Relaxed surfaces of InK5Se4 (Pbca)

Miller indices refer to the conventional cell with roughly a = 14.6 Å, b = 13.7 Å, c = 14.7 Å. A slab's termination, or an adsorbate's site, needn't be the most stable one. Unless it was free, the lattice is the bulk crystal's, which may come from another functional.

A (100) slab (8 In, 40 K and 32 Se atoms), relaxed in r2SCAN+rVV10 with the first 48 atoms held:
80
Lattice="13.8729 0 0 0 14.8883 0 0 0 33.0888" pbc="T T F"
Se 13.867 0.441 12.909
Se 11.013 3.68 12.907
Se 6.942 7.885 12.909
Se 9.796 11.124 12.907
Se 6.931 0.441 13.026
Se 4.077 3.68 13.028
Se 0.006 7.885 13.026
Se 2.859 11.124 13.028
In 12.465 2.088 14.366
K 2.167 5.846 14.352
In 8.345 9.533 14.366
K 4.769 13.29 14.352
K 8.594 2.59 14.772
K 12.215 10.034 14.772
K 2.422 1.63 14.865
K 6.133 5.468 14.934
K 11.987 5.986 14.926
K 4.514 9.074 14.865
K 0.803 12.912 14.934
K 8.822 13.43 14.926
Se 0.197 3.689 15.697
Se 6.739 11.133 15.697
Se 10.945 0.736 16.042
Se 9.864 8.18 16.042
Se 4.008 6.708 17.047
Se 2.928 14.152 17.047
Se 7.133 3.755 17.392
Se 13.676 11.199 17.392
K 5.051 1.458 18.163
K 13.07 1.976 18.155
K 9.359 5.815 18.223
K 1.886 8.902 18.163
K 7.739 9.421 18.155
K 11.451 13.259 18.223
K 1.658 4.854 18.317
K 5.279 12.298 18.317
K 9.104 1.598 18.736
In 5.528 5.356 18.723
K 11.706 9.042 18.736
In 1.408 12.8 18.723
Se 11.013 3.765 20.06
Se 13.867 7.003 20.062
Se 9.796 11.209 20.06
Se 6.942 14.447 20.062
Se 4.077 3.765 20.182
Se 6.931 7.003 20.18
Se 2.859 11.209 20.182
Se 0.006 14.447 20.18
K 5.502 2.269 7.886
K 1.434 9.713 7.886
Se 3.774 0.92 9.958
Se 3.163 8.364 9.958
Se 7.111 3.595 10.107
Se 13.698 11.039 10.107
K 5.009 5.979 10.977
K 1.928 13.423 10.977
K 9.285 1.581 11.206
K 11.524 9.026 11.206
K 1.466 2.835 11.331
K 5.47 10.279 11.331
In 5.484 2.046 11.582
In 1.452 9.49 11.582
K 8.931 5.661 11.749
K 11.878 13.105 11.749
K 1.995 1.783 21.34
K 4.942 9.227 21.34
In 12.42 5.398 21.507
In 8.389 12.842 21.507
K 8.403 4.609 21.758
K 12.407 12.054 21.758
K 2.348 5.863 21.883
K 4.588 13.307 21.883
K 11.945 1.465 22.112
K 8.864 8.909 22.112
Se 0.175 3.849 22.981
Se 6.762 11.293 22.981
Se 10.71 6.524 23.13
Se 10.099 13.968 23.13
K 12.439 5.176 25.203
K 8.371 12.62 25.203

A (210) slab (16 In, 80 K and 64 Se atoms), relaxed in r2SCAN+rVV10 with the first 64 atoms held:
160
Lattice="14.8883 0 0 0 31.2175 0 0 0 28.7514" pbc="T T F"
K 4.854 7.158 12.012
Se 11.199 9.23 12.04
K 2.59 14.948 12.041
K 2.59 22.767 12.012
Se 11.133 24.839 12.04
K 4.854 30.556 12.041
Se 0.736 12.276 12.092
Se 6.708 27.885 12.092
In 12.8 7.194 12.487
In 9.533 22.802 12.487
Se 3.765 4.153 12.561
Se 8.18 13.237 12.587
Se 3.68 19.762 12.561
Se 14.152 28.845 12.587
K 1.976 9.419 12.996
K 5.468 25.028 12.996
Se 11.209 5.235 13.119
Se 11.124 20.844 13.119
K 1.976 1.452 13.312
K 5.468 17.061 13.312
K 9.042 2.931 13.421
K 13.29 18.54 13.421
Se 11.199 0.564 13.713
Se 11.133 16.172 13.713
K 13.259 10.827 13.799
K 9.074 26.436 13.799
K 13.259 2.922 13.994
K 9.074 18.531 13.994
K 9.042 10.365 14.138
K 13.29 25.974 14.138
Se 7.003 7.836 14.326
Se 0.441 23.445 14.326
Se 14.447 7.772 14.425
Se 7.885 23.381 14.425
K 1.598 5.243 14.613
K 5.846 20.852 14.613
K 5.815 12.686 14.758
K 1.63 28.295 14.758
K 5.815 4.782 14.952
Se 3.755 15.045 15.039
K 1.63 20.39 14.952
Se 3.689 30.654 15.039
K 1.598 12.678 15.331
K 5.846 28.287 15.331
K 9.421 14.157 15.439
K 12.912 29.766 15.439
Se 3.765 10.374 15.632
Se 3.68 25.983 15.632
K 9.421 6.19 15.755
K 12.912 21.798 15.755
Se 0.736 2.372 16.164
Se 11.209 11.456 16.19
Se 6.708 17.981 16.164
Se 11.124 27.065 16.19
In 5.356 8.415 16.264
In 2.088 24.024 16.264
K 10.034 0.661 16.711
Se 8.18 3.333 16.659
Se 3.755 6.378 16.711
K 12.298 8.451 16.739
K 12.298 16.27 16.711
Se 14.152 18.941 16.659
Se 3.689 21.987 16.711
K 10.034 24.06 16.739
Se 0.617 11.372 7.941
Se 6.827 26.981 7.941
K 5.241 0.179 8.086
K 2.203 15.787 8.086
K 1.635 8.293 8.251
K 5.809 23.902 8.251
Se 3.611 2.722 8.624
Se 3.834 18.331 8.624
K 8.535 3.08 8.864
K 13.798 18.689 8.864
K 1.372 0.331 9.095
K 6.072 15.94 9.095
K 14.193 13.899 9.229
K 8.139 29.508 9.229
Se 3.958 13.646 9.535
Se 3.486 29.255 9.535
Se 11.175 14.725 9.813
Se 11.157 30.334 9.813
In 2.279 11.7 9.867
In 5.165 27.308 9.867
Se 6.902 5.317 10.154
K 13.808 9.894 10.204
Se 0.542 20.926 10.154
K 8.525 25.502 10.204
Se 14.216 6.718 10.336
Se 3.616 9.532 10.335
Se 8.117 22.327 10.336
Se 3.828 25.141 10.335
K 12.406 4.084 10.372
K 1.479 4.284 10.353
K 9.926 19.693 10.372
K 5.965 19.893 10.353
In 5.245 3.372 10.522
K 10.139 11.847 10.468
In 2.2 18.981 10.522
K 12.193 27.455 10.468
Se 6.976 1.272 10.805
K 5.911 11.616 10.832
Se 0.469 16.881 10.805
K 1.533 27.225 10.832
Se 14.374 1.73 11.21
Se 7.959 17.339 11.21
In 9.584 15.36 11.747
In 12.749 30.969 11.747
K 8.907 7.034 11.778
K 13.426 22.643 11.778
K 13.396 14.739 12.27
K 8.937 30.348 12.27
K 5.951 0.87 16.481
K 1.493 16.478 16.481
In 2.139 0.248 17.004
K 1.463 8.575 16.973
In 5.305 15.857 17.004
K 5.982 24.183 16.973
Se 6.93 13.879 17.542
Se 0.514 29.488 17.542
K 13.355 3.993 17.92
Se 14.42 14.337 17.946
K 8.977 19.602 17.92
Se 7.913 29.945 17.946
In 12.689 12.236 18.23
In 9.644 27.845 18.23
K 2.695 3.762 18.283
K 4.749 19.371 18.283
Se 11.06 6.077 18.416
Se 6.772 8.89 18.416
K 8.924 11.325 18.399
K 4.962 11.525 18.38
Se 11.272 21.686 18.416
Se 0.673 24.499 18.416
K 13.409 26.933 18.399
K 2.482 27.134 18.38
K 6.363 5.715 18.547
K 1.081 21.324 18.547
Se 14.346 10.291 18.598
Se 7.986 25.9 18.598
Se 3.731 0.884 18.938
In 9.723 3.909 18.884
Se 3.713 16.493 18.938
In 12.609 19.518 18.884
Se 11.402 1.963 19.216
Se 10.931 17.572 19.216
K 6.749 1.71 19.522
K 0.695 17.319 19.522
K 8.816 15.278 19.656
K 13.516 30.886 19.656
K 1.091 12.529 19.887
K 6.354 28.137 19.887
Se 11.055 12.887 20.128
Se 11.278 28.496 20.128
K 9.079 7.315 20.5
K 13.253 22.924 20.5
K 12.685 15.43 20.665
K 9.648 31.039 20.665
Se 8.061 4.237 20.811
Se 14.272 19.846 20.811
